Relaxed crystal structures

Rb2CeTe3O12 (R-3m), relaxed in r2SCAN:
{"group": "R-3m", "cell": {"a": 7.268, "c": 19.156}, "sites": [["Rb", "6c", 0, 0, 0.3865], ["Ce", "3a", 0, 0, 0], ["Te", "9d", 0.5, 0, 0.5], ["O", "18h", 0.1321, 0.8679, 0.1833], ["O", "18h", 0.1401, 0.8599, 0.9298]]}
